Relaxed point defects in CaSi2O5 (P-1)

Each is one defect in a periodic cell, named by the atoms that it adds and removes. Nearby atoms may have rearranged, and its site needn't be the most stable one. Unless it was free, the lattice is the bulk crystal's, which may come from another functional.

One interstitial Zn atom (Ca16O80Si32Zn), loosely relaxed in r2SCAN:
129
Lattice="-6.0627 -4.6685 7.0277 6.9773 -4.6666 7.0018 -4.7489 9.7587 7.0388" pbc="T T T"
O 0.334 -0.526 1.657
O -1.698 0.919 2.541
Si -0.662 -0.278 2.933
O -1.691 3.287 2.921
O -1.378 -1.715 3.241
O 0.139 0.113 4.265
Ca -1.352 1.985 4.79
O -2.543 -2.858 5.218
O 4.016 -2.834 5.198
O -1.728 4.383 5.268
Ca -0.253 -1.77 5.539
Si -3.866 0.136 5.461
O -2.3 0.158 6.136
O -4.464 -1.372 6.305
O 2.086 -1.363 6.259
O -3.69 5.859 6.323
Si -3.535 -2.695 6.505
Si 3.037 -2.673 6.492
O 1.649 0.948 6.536
Si -2.752 4.536 6.531
O -4.183 8.144 6.525
O -4.764 0.945 6.623
O -4.367 -4.026 6.879
O 2.175 -3.971 6.894
O -3.614 3.23 6.931
Si 0.459 -4.62 7.03
Si 1.064 2.519 7.016
Si -5.335 2.521 7.056
O -0.674 1.858 7.172
O -0.137 -3.059 7.482
Si -1.533 0.539 7.545
O 3.927 -2.33 7.836
O -0.562 -0.763 7.794
O -2.665 -2.402 7.87
O -1.941 4.909 7.908
Ca 2.166 -0.369 8.406
Si 5.48 -2.3 8.536
Ca -4.844 -0.32 8.537
Ca -4.033 6.88 8.515
Si -1.145 -2.271 8.551
Si -0.384 4.989 8.57
O 0.808 -5.09 8.726
O 1.405 2.03 8.7
O -2.651 0.654 8.752
O -5.032 2.096 8.759
Ca -3.663 -4.18 9.238
Ca 2.966 -4.209 9.216
Ca -2.957 3.119 9.248
O -1.245 -3.654 9.617
O 1.725 -2.403 9.603
O -7.132 3.476 9.588
O -0.563 3.606 9.593
O -5.065 -2.326 9.701
O -4.382 4.973 9.767
Si 0.376 2.323 9.939
Si -0.201 -4.86 9.991
O -1.515 -1.307 9.97
Si -6.069 2.315 10.005
O -7.244 5.84 9.963
O -0.666 5.913 9.959
O -0.755 1.16 10.079
O -0.889 -6.329 10.233
O -6.697 0.818 10.245
Zn 0.331 -0.487 10.286
Si -2.544 -6.98 10.513
Si -2.225 0.308 10.52
Si -8.315 0.178 10.573
O -3.76 -0.422 10.82
O -2.885 6.811 10.793
O 3.189 -0.517 10.875
Si 2.267 -1.862 11.04
O 3.394 -5.466 11.073
O -3.074 -5.414 11.085
Si -4.358 -1.932 11.076
O -2.809 1.813 11.126
Si -3.599 5.374 11.106
O 1.151 2.595 11.304
O 0.521 -4.494 11.372
O -5.391 2.719 11.392
O -3.256 -3.065 11.466
O 3.296 -3.105 11.487
O -2.562 4.177 11.505
Ca -6.692 4.598 11.814
Ca -0.191 4.573 11.781
Ca -0.896 -2.625 11.885
O -1.544 -0.227 12.174
O -5.348 -1.713 12.35
O 1.308 -1.719 12.398
O -4.615 5.619 12.365
Ca 0.272 -6.514 12.49
Si -3.433 -4.515 12.461
Ca -5.54 0.71 12.524
Si -9.218 2.692 12.485
Si -2.814 2.735 12.521
Ca 1.12 0.725 12.623
O -1.91 -4.391 13.218
O -7.71 2.838 13.203
O -1.242 2.768 13.151
O -3.336 1.232 13.438
Si -2.422 -0.112 13.558
O -3.738 3.559 13.612
O -3.265 -1.448 13.916
Si 2.223 5.05 14.002
O 0.51 4.378 14.12
O -0.093 -2.82 14.156
O -5.991 4.455 14.185
O 0.341 -7.801 14.456
Si -0.945 -4.13 14.521
O -5.539 -0.553 14.485
O 1.056 -0.563 14.527
Si -6.822 3.122 14.544
Si -0.344 3.059 14.5
O -0.04 -5.474 14.67
O -5.886 1.794 14.731
O 0.605 1.75 14.725
O -1.475 0.124 14.865
Si 0.046 0.245 15.588
Ca -3.651 2.288 15.586
O -1.304 3.225 15.813
O -7.799 3.282 15.843
O -1.869 -3.956 15.855
Ca -2.541 -1.643 16.277
O -3.922 0.274 16.724
Si -0.803 2.737 17.54
O -2.467 2.109 17.819
O -1.915 -2.903 18.119
Si -3.154 0.647 18.078
O -2.109 -0.541 18.463
O -4.176 0.865 19.337

One interstitial Zn atom (Ca16O80Si32Zn, charge +1, atomic moments summing to 0.7 μB), loosely relaxed in r2SCAN:
129
Lattice="-6.0627 -4.6685 7.0277 6.9773 -4.6666 7.0018 -4.7489 9.7587 7.0388" pbc="T T T"
O 0.353 -0.447 1.709
O -1.717 0.959 2.582
O -1.932 3.317 2.934
Si -0.669 -0.227 2.966
O -1.356 -1.693 3.222
Si -3.016 -2.316 3.507
Si 3.474 -2.332 3.507
O 0.103 0.143 4.319
Ca -1.298 2.043 4.751
O -2.515 -2.82 5.231
O 3.986 -2.842 5.207
O -2.04 4.316 5.197
Ca -0.161 -1.849 5.466
Si -3.874 0.169 5.458
O -2.343 0.285 6.165
O -4.432 -1.338 6.311
O 2.08 -1.348 6.315
O -3.817 5.882 6.374
Si 3.011 -2.678 6.508
Si -3.48 -2.646 6.538
O 1.704 0.99 6.549
Si -2.932 4.532 6.546
O -4.858 0.971 6.56
O -4.158 8.217 6.595
O -4.326 -3.965 6.931
O 2.162 -3.999 6.876
Si -6.039 -4.63 7.048
O -3.758 3.223 6.96
O -0.57 1.885 7.111
O -0.113 -3.121 7.433
Si -1.405 0.548 7.474
O -0.49 -0.791 7.638
O -1.914 4.818 7.807
O 3.896 -2.388 7.85
O -2.61 -2.321 7.901
Si -1.032 -2.302 8.535
Ca -4.775 -0.355 8.46
Ca 1.736 -0.306 8.505
Si 5.417 -2.266 8.57
Si -0.403 4.942 8.61
Ca -4.107 6.942 8.566
O 0.79 -5.172 8.687
O -5.123 2.064 8.748
O 1.48 2.1 8.7
O -2.306 0.698 8.839
Ca 2.87 -4.161 9.238
Ca -2.922 3.08 9.18
Ca -3.641 -4.146 9.267
O -1.264 -3.746 9.546
O -7.199 3.52 9.565
O -0.58 3.494 9.602
O 1.495 -2.298 9.681
O -4.302 4.924 9.702
O -5.087 -2.219 9.768
Si -0.225 -4.94 9.95
O -1.116 -1.386 9.931
Si -6.213 2.296 9.961
Si 0.503 2.336 9.981
O -0.779 5.846 9.971
O -7.208 5.874 9.977
O -0.931 -6.387 10.242
O -6.974 0.89 10.246
O -0.143 0.854 10.262
Si -1.688 0.125 10.478
Si 4.467 0.215 10.48
O -3.285 -0.628 10.727
O 2.835 -0.398 10.77
O -2.937 6.802 10.846
O -3.124 -5.445 11.097
O 3.421 -5.42 11.081
Si -4.263 -1.905 11.097
Si 2.211 -1.893 11.05
Zn -4.204 1.073 11.098
O -2.386 1.776 11.071
Si -3.59 5.319 11.079
O 0.557 -4.549 11.294
O 1.253 2.716 11.339
O -5.474 2.72 11.351
O -3.242 -3.112 11.464
O 3.277 -3.054 11.462
O -2.532 4.131 11.474
Ca -0.847 -2.693 11.802
Ca -6.753 4.617 11.838
Ca -0.122 4.618 11.803
O -1.322 -0.28 12.239
O 1.207 -1.666 12.327
O -4.627 5.515 12.327
O -5.258 -1.58 12.351
Ca 0.218 -6.455 12.548
Si -3.422 -4.535 12.485
Ca 0.956 0.73 12.527
Si -9.311 2.712 12.512
Si -2.657 2.753 12.521
Ca -6.176 0.743 12.722
O -1.868 -4.456 13.161
O -3.288 1.207 13.25
O -7.741 2.731 13.209
O -1.138 2.801 13.173
Si -2.347 -0.116 13.515
O -3.68 3.504 13.581
O -3.2 -1.426 13.9
Si -4.92 -2.097 14.036
Si 1.521 -2.13 14.029
Si -4.283 5.07 14.031
O -6 4.392 14.143
O -0.176 -2.807 14.156
O 0.549 4.441 14.163
O 0.358 -7.729 14.518
Si -1.035 -4.122 14.535
O 0.948 -0.551 14.484
O -5.489 -0.525 14.536
Si -0.282 3.118 14.548
Si -6.867 3.105 14.569
O 0.628 1.78 14.739
O -0.083 -5.429 14.759
O -5.921 1.79 14.805
O -1.536 0.266 14.891
Ca -3.606 2.216 15.538
Si 0.016 0.299 15.58
O -2.058 -3.948 15.799
O -1.28 3.278 15.827
O -7.848 3.274 15.857
Ca -2.551 -1.57 16.275
O -3.978 0.313 16.801
O -2.433 2.129 17.797
O -2.11 -2.881 18.131
Si -3.149 0.698 18.121
O -2.118 -0.507 18.508
O -4.14 0.949 19.397

One interstitial Mg atom (Ca16MgO80Si32, charge +2), loosely relaxed in r2SCAN:
129
Lattice="-6.0627 -4.6685 7.0277 6.9773 -4.6666 7.0018 -4.7489 9.7587 7.0388" pbc="T T T"
O 0.28 -0.43 1.672
O -1.837 0.896 2.575
Si -0.736 -0.259 2.952
O -1.857 3.276 2.969
O -1.387 -1.726 3.221
O 0.067 0.169 4.263
Ca -1.296 2.034 4.826
O -2.475 -2.881 5.208
O 3.954 -2.883 5.237
O -1.861 4.373 5.222
Ca -0.177 -1.806 5.505
Si -3.835 0.17 5.506
O -2.286 0.233 6.19
O 2.051 -1.363 6.285
O -3.77 5.871 6.325
O -4.368 -1.35 6.43
Si -3.361 -2.676 6.515
Si 2.941 -2.708 6.51
O 1.741 0.962 6.543
Si -2.828 4.551 6.532
O -4.772 0.976 6.637
O -4.13 8.183 6.595
O 2.149 -4.048 6.9
O -3.689 3.245 6.922
O -4.433 -3.805 7.028
Si -5.387 2.574 7.042
O -0.535 1.86 7.107
O -0.081 -3.108 7.491
Si -1.369 0.548 7.519
O -0.451 -0.78 7.735
O -2.54 -2.386 7.888
O 3.732 -2.323 7.917
Mg -5.383 -2.212 7.861
O -1.934 4.84 7.876
Ca 1.827 -0.324 8.519
Ca -4.115 6.89 8.55
Si -0.999 -2.271 8.604
Si 5.209 -2.337 8.62
Si -0.391 4.927 8.581
O 0.759 -5.208 8.69
O 1.486 2.051 8.705
Ca -4.48 0.069 8.766
O -2.316 0.76 8.836
O -5.042 2.183 8.762
Ca -3.548 -4.243 9.289
Ca 2.744 -4.21 9.324
Ca -2.932 3.121 9.275
O -1.228 -3.721 9.609
O -7.152 3.486 9.609
O -0.557 3.481 9.595
O -4.913 -2.166 9.661
O 1.428 -2.258 9.769
O -4.42 4.957 9.752
Si -0.225 -4.949 9.96
O -1.333 -1.352 9.977
Si -6.103 2.315 10.007
Si 0.498 2.296 9.985
O -7.27 5.843 9.982
O -0.736 5.834 9.971
O -6.743 0.817 10.232
O -0.952 -6.388 10.258
O -0.194 0.843 10.295
Si -8.429 0.207 10.548
Si -1.293 7.383 10.53
Si -1.821 0.223 10.577
O -3.49 -0.42 10.845
O 2.953 -0.425 10.792
O -2.94 6.786 10.822
O -3.107 -5.467 11.109
Si -4.192 -1.872 11.091
Si 2.25 -1.871 11.09
O -2.43 1.781 11.091
Si -3.642 5.33 11.099
O 3.417 -5.461 11.152
O 0.595 -4.602 11.296
O 1.276 2.686 11.332
O -3.199 -3.105 11.449
O -5.324 2.663 11.359
O 3.283 -3.077 11.481
O -2.598 4.136 11.475
Ca -0.792 -2.653 11.804
Ca -0.225 4.53 11.79
Ca -6.689 4.551 11.797
O -5.25 -1.661 12.309
O -1.366 -0.29 12.266
Ca 0.056 -6.529 12.393
O 1.251 -1.653 12.362
O -4.648 5.567 12.363
Si -3.376 -4.544 12.493
Ca 0.932 0.731 12.543
Si -9.26 2.679 12.495
Si -2.789 2.677 12.475
Ca -5.631 0.723 12.569
O -1.814 -4.507 13.181
O -7.717 2.754 13.19
O -1.259 2.759 13.195
O -3.34 1.173 13.313
Si -2.379 -0.127 13.541
O -3.767 3.486 13.562
O -3.213 -1.462 13.901
Si -4.907 -2.13 14.035
Si 2.093 4.967 14.016
Si -4.314 5.061 14.042
O 0.481 4.329 14.12
O -0.082 -2.861 14.16
O -6.044 4.422 14.177
O 0.082 -7.851 14.464
Si -0.928 -4.173 14.539
O -5.492 -0.56 14.507
O 0.963 -0.55 14.496
Si -0.39 3.042 14.543
Si -6.855 3.071 14.547
O -0.008 -5.542 14.757
O -5.902 1.764 14.77
O 0.579 1.752 14.75
O -1.539 0.195 14.913
Ca -3.616 2.19 15.518
Si 0.011 0.264 15.599
O -1.916 -3.994 15.826
O -7.841 3.234 15.849
O -1.332 3.257 15.861
Ca -2.529 -1.614 16.273
O -3.94 0.288 16.778
Si -0.816 2.738 17.547
O -2.464 2.119 17.882
O -1.969 -2.894 18.105
Si -3.158 0.655 18.123
O -2.109 -0.527 18.521
O -4.186 0.871 19.393

One interstitial Mg atom (Ca16MgO80Si32), loosely relaxed in r2SCAN:
129
Lattice="-6.0627 -4.6685 7.0277 6.9773 -4.6666 7.0018 -4.7489 9.7587 7.0388" pbc="T T T"
O 0.174 -0.571 1.657
O -1.775 0.957 2.581
O -1.772 3.342 2.936
Si -0.767 -0.266 2.957
O -1.493 -1.647 3.371
O 0.185 0.129 4.188
Ca -1.289 2.061 4.748
O -2.647 -2.854 5.243
O 3.937 -2.913 5.24
O -1.758 4.427 5.252
Si -3.864 0.185 5.445
Ca -0.308 -1.698 5.62
O -2.257 0.22 5.981
O -4.483 -1.316 6.34
O 2.053 -1.338 6.301
O -3.735 5.884 6.318
Si -3.635 -2.691 6.525
Si 2.979 -2.667 6.533
O -4.838 1.014 6.511
O 1.654 0.999 6.483
Si -2.797 4.559 6.508
O -4.213 8.183 6.558
O -3.702 3.27 6.846
O -4.463 -4.006 6.94
O 2.099 -3.942 6.975
Si -5.377 2.604 7.017
O -0.621 1.987 7.06
Si -1.495 0.66 7.419
O -0.228 -3.162 7.461
O -0.457 -0.54 7.719
O -2.742 -2.416 7.87
O 3.862 -2.296 7.88
O -1.942 4.8 7.89
Ca 2.156 -0.132 8.41
Ca -4.723 -0.236 8.509
O -2.675 0.916 8.461
Ca -4.038 6.873 8.498
Si -1.369 -2.93 8.559
Si 5.425 -2.264 8.564
O 1.622 2.2 8.595
Si -0.39 4.901 8.579
O 0.717 -5.146 8.75
O -5.05 2.143 8.71
O -1.673 -4.398 9.213
Ca -2.935 3.07 9.211
Ca 2.766 -4.095 9.266
Ca -3.945 -4.284 9.374
Mg -0.184 -0.705 9.623
O -0.47 3.396 9.611
O -7.078 3.538 9.628
O -5.078 -2.226 9.705
O 1.515 -1.953 9.689
O -4.402 4.962 9.738
O -1.159 -2.204 9.92
Si -0.398 -5.084 9.961
Si -6.026 2.346 10.001
Si 0.764 2.355 9.975
O -0.787 5.766 9.963
O -7.251 5.901 10.003
O -0.873 -6.603 10.294
O 0.659 0.789 10.308
O -6.687 0.866 10.268
Si 3.864 -6.988 10.534
Si -1.274 7.344 10.546
Si -8.33 0.255 10.591
Si -2.116 0.317 10.721
O -2.935 6.807 10.791
O -3.669 -0.395 10.867
O 3.121 -0.382 10.914
O -3.038 -5.482 11.138
O 3.232 -5.424 11.068
Si -4.311 -1.891 11.064
Si 2.289 -1.753 11.089
O -2.583 1.858 11.143
Si -3.632 5.358 11.085
O 0.219 -4.466 11.289
O 1.444 2.886 11.338
O -3.269 -3.102 11.42
O 3.233 -3.045 11.397
O -5.278 2.725 11.362
O -2.571 4.194 11.513
Ca -0.194 4.549 11.781
Ca -6.722 4.597 11.817
Ca -0.962 -2.581 12.041
O -5.301 -1.633 12.322
O 1.216 -1.581 12.317
O -1.387 -0.193 12.384
O -4.629 5.601 12.354
Ca 0.228 -6.483 12.528
Si -3.431 -4.53 12.466
Ca -5.567 0.755 12.542
Si -9.299 2.733 12.476
Si -2.765 2.761 12.528
Ca 0.98 0.841 12.58
O -7.771 2.818 13.202
O -1.195 2.762 13.162
O -1.941 -4.384 13.295
O -3.325 1.253 13.398
Si -2.386 -0.056 13.643
O -3.666 3.554 13.638
O -3.199 -1.42 13.845
Si -4.954 -2.086 13.996
O -5.959 4.313 14.037
Si -4.315 5.065 14.03
Si 2.146 5.07 14.009
O 0.453 4.433 14.101
O -0.101 -2.783 14.185
O 0.274 -7.777 14.491
O -5.49 -0.516 14.479
O 0.984 -0.498 14.496
Si -6.871 3.075 14.535
Si -0.363 3.116 14.539
Si -0.933 -4.104 14.561
O -0.038 -5.446 14.712
O -5.933 1.759 14.767
O 0.607 1.823 14.782
O -1.524 0.242 15.001
Si 0.055 0.322 15.628
Ca -3.664 2.256 15.583
O -1.337 3.3 15.833
O -1.846 -3.888 15.89
O -7.838 3.199 15.853
Ca -2.423 -1.555 16.287
O -3.961 0.297 16.721
O -2.526 2.129 17.804
O -1.909 -2.838 18.118
Si -3.213 0.666 18.088
O -2.126 -0.478 18.489
O -4.216 0.919 19.353

One interstitial Mg atom (Ca16MgO80Si32, charge +1, atomic moments summing to 0.6 μB), loosely relaxed in r2SCAN:
129
Lattice="-6.0627 -4.6685 7.0277 6.9773 -4.6666 7.0018 -4.7489 9.7587 7.0388" pbc="T T T"
O 0.24 -0.418 1.653
O -1.954 0.782 2.569
Si -0.77 -0.275 2.943
O -2.028 3.296 3.03
O -1.385 -1.756 3.245
O 0.042 0.181 4.242
Ca -1.31 2.039 4.813
O -2.516 -2.885 5.206
O 3.954 -2.885 5.22
O -1.866 4.391 5.248
Ca -0.162 -1.79 5.515
Si -3.857 0.17 5.518
O -2.303 0.226 6.196
O 2.086 -1.37 6.307
O -3.762 5.889 6.343
Si -3.394 -2.672 6.527
Si 3.004 -2.703 6.545
O -4.398 -1.354 6.476
O 1.734 0.95 6.541
Si -2.835 4.559 6.549
O -4.79 0.988 6.637
O -4.134 8.194 6.581
O 2.181 -4.04 6.916
O -3.698 3.252 6.933
O -4.436 -3.82 7.026
O -0.544 1.855 7.094
Si -5.406 2.573 7.052
O -0.044 -3.096 7.506
Si -1.382 0.548 7.52
O -0.45 -0.771 7.741
O -2.498 -2.407 7.848
O 3.806 -2.306 7.924
O -1.946 4.847 7.897
Mg -5.484 -2.309 7.963
Ca 1.856 -0.33 8.519
Si -0.998 -2.269 8.6
Si -0.393 4.926 8.573
Ca -4.125 6.912 8.551
O 0.764 -5.209 8.694
Si 5.295 -2.385 8.724
Ca -4.509 0.024 8.719
O 1.483 2.052 8.693
O -2.332 0.762 8.835
O -5.052 2.165 8.768
Ca -3.532 -4.244 9.277
Ca 2.735 -4.187 9.335
Ca -2.951 3.119 9.276
O -1.218 -3.718 9.607
O -4.655 -2.175 9.627
O -7.144 3.482 9.614
O -0.559 3.48 9.582
O 1.439 -2.234 9.78
O -4.433 4.966 9.761
Si -0.219 -4.948 9.966
O -1.361 -1.352 9.975
Si -6.107 2.3 10.016
Si 0.494 2.293 9.973
O -7.282 5.834 9.983
O -0.716 5.837 9.966
O -6.756 0.808 10.249
O -0.949 -6.382 10.259
O -0.202 0.841 10.275
Si 4.573 0.218 10.541
Si -1.283 7.385 10.539
Si -1.827 0.234 10.576
O -2.935 6.791 10.799
O -3.489 -0.368 10.905
O 2.877 -0.353 10.865
O -3.112 -5.462 11.113
Si -4.111 -1.865 11.109
Si 2.247 -1.847 11.109
O -2.415 1.802 11.09
Si -3.639 5.344 11.098
O 3.384 -5.47 11.173
O 0.604 -4.585 11.293
O 1.264 2.683 11.321
O -5.319 2.658 11.362
O -3.137 -3.099 11.505
O 3.267 -3.068 11.499
O -2.602 4.145 11.474
Ca -0.782 -2.654 11.809
Ca -0.24 4.525 11.787
Ca -6.681 4.56 11.802
O -5.244 -1.686 12.277
O -1.353 -0.275 12.266
Ca 0.08 -6.529 12.416
O 1.237 -1.654 12.376
O -4.633 5.586 12.372
Si -3.347 -4.549 12.511
Ca -5.616 0.702 12.543
Ca 0.958 0.727 12.532
Si -9.254 2.697 12.495
Si -2.791 2.682 12.476
O -1.797 -4.51 13.193
O -1.272 2.741 13.2
O -7.715 2.778 13.19
O -3.34 1.18 13.314
Si -2.378 -0.124 13.533
O -3.757 3.5 13.564
O -3.225 -1.453 13.887
Si -4.915 -2.14 14.02
Si 2.055 4.977 13.965
O 0.477 4.282 14.077
Si -4.291 5.077 14.051
O -0.114 -2.809 14.171
O -6.027 4.426 14.18
O 0.016 -7.909 14.29
Si -0.904 -4.169 14.547
O -5.514 -0.57 14.479
O 0.98 -0.541 14.509
Si -0.4 3.029 14.543
Si -6.844 3.077 14.544
O 0.082 -5.453 14.726
O 0.574 1.745 14.757
O -5.901 1.758 14.755
O -1.531 0.181 14.904
Ca -3.613 2.2 15.515
Si 0.013 0.262 15.602
O -1.918 -3.977 15.827
O -7.83 3.234 15.846
O -1.329 3.257 15.865
Ca -2.511 -1.634 16.245
O -3.902 0.258 16.707
Si -0.828 2.733 17.559
O -2.484 2.116 17.849
O -1.974 -2.88 18.111
Si -3.153 0.637 18.07
O -2.096 -0.524 18.503
O -4.197 0.816 19.308

One interstitial Al atom (AlCa16O80Si32, charge +3), loosely relaxed in r2SCAN:
129
Lattice="-6.0627 -4.6685 7.0277 6.9773 -4.6666 7.0018 -4.7489 9.7587 7.0388" pbc="T T T"
Si 0.011 -0.01 0.018
O 0.363 -0.452 1.709
O -1.736 0.939 2.585
O -1.734 3.329 2.884
Si -0.659 -0.236 2.965
O -1.361 -1.675 3.284
O 0.163 0.222 4.271
Ca -1.403 2.043 4.772
O -2.551 -2.823 5.246
O 3.99 -2.817 5.23
O -1.912 4.356 5.186
Si -3.912 0.138 5.41
Ca -0.26 -1.836 5.497
O -2.289 0.201 6.02
O 2.036 -1.345 6.286
O -3.756 5.881 6.342
O -4.472 -1.298 6.351
Si 2.964 -2.685 6.491
Si -3.527 -2.631 6.537
O -4.786 1.048 6.502
O 1.581 1.002 6.484
Si -2.83 4.556 6.53
O -4.134 8.186 6.598
O 2.183 -4.05 6.844
O -4.364 -3.952 6.929
O -3.719 3.261 6.882
Si 1.058 2.55 7.027
O -0.677 1.877 7.146
Si -1.451 0.489 7.411
O 0.005 -3.093 7.471
O -0.41 -0.745 7.793
O 3.751 -2.399 7.927
O -2.593 -2.308 7.869
O -1.941 4.83 7.871
Ca -5.387 -0.102 8.329
Ca 1.911 -0.204 8.415
Si 5.325 -2.321 8.521
O -2.607 0.49 8.599
Si -0.415 4.937 8.604
Ca -4.078 6.911 8.567
O 0.828 -5.155 8.73
O -5.066 2.123 8.706
O 1.425 2.054 8.698
Si -0.413 -2.249 8.808
Al -2.942 -1.176 9.146
Ca 2.93 -4.283 9.175
Ca -3.538 -4.247 9.175
Ca -2.986 3.049 9.253
O -1.097 -3.632 9.643
O -4.578 -1.912 9.558
O -7.126 3.507 9.632
O -0.602 3.483 9.604
O 1.111 -2.099 9.671
O -4.378 4.935 9.73
Si -0.172 -4.946 10.006
O -1.377 -1.318 10.011
Si -6.064 2.337 9.993
Si 0.461 2.32 9.993
O -0.731 5.847 9.988
O -7.2 5.866 10.019
O -0.934 -6.361 10.248
O -6.768 0.86 10.209
O -0.237 0.844 10.302
Si -1.278 7.406 10.543
O 2.925 -0.499 10.636
Si -7.781 7.405 10.571
O -2.924 6.779 10.844
O -3.352 -0.436 10.922
Si -1.715 0.289 10.894
Si 2.117 -1.857 11.002
O 3.358 -5.466 11.063
O -3.138 -5.443 11.066
O -2.385 1.787 11.131
Si -3.628 5.32 11.094
Si -4.243 -1.82 11.179
O 3.124 -3.098 11.278
O -5.262 2.665 11.333
O 1.255 2.683 11.325
O 0.585 -4.555 11.366
O -3.294 -3.092 11.409
O -2.592 4.119 11.489
Ca -0.195 4.581 11.833
Ca -0.876 -2.708 11.898
Ca -6.715 4.584 11.851
O -5.364 -1.587 12.287
O 1.181 -1.604 12.302
Si -3.538 -4.531 12.417
O -1.299 -0.272 12.425
O -4.646 5.543 12.36
Ca 0.243 -6.566 12.478
Si -9.25 2.695 12.515
Si -2.751 2.72 12.523
Ca -5.692 0.805 12.599
Ca 1.007 0.798 12.611
O -2.031 -4.321 13.152
O -7.682 2.756 13.186
O -1.204 2.783 13.204
O -3.317 1.191 13.331
O -3.736 3.49 13.611
Si -2.403 -0.111 13.659
O -3.258 -1.457 13.891
Si 1.597 -2.064 14.006
Si -4.274 5.062 14.044
O -0.111 -2.9 14.151
O -6 4.429 14.226
O 0.536 4.399 14.189
O 0.32 -7.757 14.526
Si -1.129 -4.107 14.469
O -5.535 -0.559 14.507
O 0.931 -0.561 14.487
O -0.325 -5.521 14.56
Si -6.83 3.08 14.563
Si -0.316 3.079 14.553
O -5.894 1.76 14.787
O 0.61 1.752 14.763
O -1.559 0.203 15.012
Si 0.03 0.277 15.636
Ca -3.614 2.215 15.587
O -1.988 -3.918 15.83
O -7.83 3.227 15.846
O -1.289 3.226 15.853
Ca -2.557 -1.603 16.335
O -3.978 0.27 16.79
Si -1.455 -4.454 17.521
O -2.467 2.095 17.84
O -2.014 -2.923 18.125
Si -3.17 0.647 18.125
O -2.118 -0.545 18.499
O -4.172 0.873 19.4

One interstitial Al atom (AlCa16O80Si32, charge +1), loosely relaxed in r2SCAN:
129
Lattice="-6.0627 -4.6685 7.0277 6.9773 -4.6666 7.0018 -4.7489 9.7587 7.0388" pbc="T T T"
O 0.384 -0.486 1.702
O -1.723 0.901 2.574
O -1.676 3.302 2.891
Si -0.644 -0.275 2.959
O -1.328 -1.732 3.245
O 0.139 0.167 4.285
Ca -1.354 1.998 4.781
O -2.52 -2.878 5.208
O 4.017 -2.857 5.237
O -1.877 4.337 5.186
Si -3.886 0.122 5.479
Ca -0.238 -1.822 5.572
O -2.331 0.301 6.179
O -4.459 -1.391 6.294
O 2.097 -1.371 6.305
O -3.756 5.835 6.321
Si -3.539 -2.733 6.463
Si 3.002 -2.722 6.509
O 1.677 0.965 6.51
Si -2.81 4.521 6.522
O -4.827 0.987 6.554
O -4.159 8.139 6.576
O 2.244 -4.097 6.855
O -4.375 -4.041 6.871
O -3.679 3.217 6.898
O -0.571 1.912 7.014
Si 1.091 2.526 6.985
Si -5.357 2.571 7.032
Si -4.73 9.714 7.043
O 0.059 -3.151 7.417
Si -1.397 0.614 7.525
O -0.424 -0.683 7.747
O -2.568 -2.573 7.813
O 3.796 -2.427 7.941
O -1.92 4.817 7.864
Ca 1.874 -0.259 8.449
Si 5.365 -2.349 8.527
Ca -5.336 -0.136 8.486
Ca -4.054 6.891 8.546
Si -0.382 4.908 8.583
O 0.822 -5.199 8.729
O 1.436 2.021 8.69
O -5.041 2.122 8.738
Al -0.485 -2.279 8.792
Si -3.065 -1.273 8.763
O -2.089 1.041 8.945
Ca -3.492 -4.299 9.207
Ca 2.88 -4.264 9.247
Ca -2.966 3.113 9.298
O -4.485 -2.15 9.581
O -7.13 3.49 9.614
O -0.55 3.466 9.604
O -1.144 -3.739 9.722
O -4.365 4.96 9.737
O 1.127 -2.114 9.775
O -1.701 -1.305 9.877
Si -0.159 -4.98 10.024
Si -6.065 2.334 10.001
Si 0.483 2.266 10
O -7.227 5.838 9.989
O -0.702 5.82 9.971
O -6.761 0.856 10.221
O -0.889 -6.419 10.287
O -0.154 0.79 10.412
Si -8.414 0.186 10.525
Si -1.237 7.381 10.55
Si -1.854 0.368 10.626
Si -7.747 7.397 10.565
O 2.98 -0.529 10.659
O -2.89 6.784 10.83
Si 2.149 -1.872 11.044
O -3.56 -0.282 10.968
O -3.103 -5.465 11.087
O 3.471 -5.457 11.107
Si -3.605 5.34 11.097
Si -4.136 -1.81 11.16
O -2.383 1.862 11.175
O 0.677 -4.612 11.348
O 3.159 -3.107 11.35
O 1.299 2.681 11.314
O -5.295 2.68 11.352
O -3.192 -3.077 11.485
O -2.554 4.167 11.513
Ca -0.839 -2.667 11.839
Ca -6.698 4.56 11.836
Ca -0.173 4.554 11.812
O -5.305 -1.655 12.256
O -1.388 -0.301 12.262
O -4.637 5.531 12.335
Si -3.444 -4.539 12.443
O 1.224 -1.612 12.354
Ca 0.265 -6.569 12.497
Ca -5.555 0.733 12.548
Si -9.262 2.661 12.495
Si -2.718 2.735 12.542
Ca 0.93 0.772 12.59
O -1.918 -4.379 13.126
O -7.709 2.741 13.188
O -1.179 2.804 13.225
O -3.283 1.208 13.371
Si -2.378 -0.131 13.562
O -3.728 3.49 13.601
O -3.241 -1.46 13.89
Si -4.263 5.059 14.034
O -0.109 -2.877 14.175
O -5.994 4.39 14.187
O 0.559 4.396 14.19
O 0.355 -7.785 14.525
Si -1.072 -4.132 14.474
O -5.491 -0.569 14.491
O 0.991 -0.561 14.507
Si -6.821 3.05 14.538
O -0.261 -5.541 14.581
Si -0.296 3.086 14.571
O -5.879 1.736 14.756
O 0.622 1.753 14.763
O -1.505 0.157 14.917
Si 0.038 0.26 15.61
Ca -3.609 2.208 15.565
O -1.967 -3.964 15.819
O -7.788 3.2 15.848
O -1.274 3.244 15.868
Ca -2.549 -1.619 16.291
O -3.926 0.273 16.761
O -2.446 2.1 17.855
O -2.004 -2.938 18.104
Si -3.148 0.64 18.113
O -2.111 -0.563 18.49
O -4.17 0.856 19.377
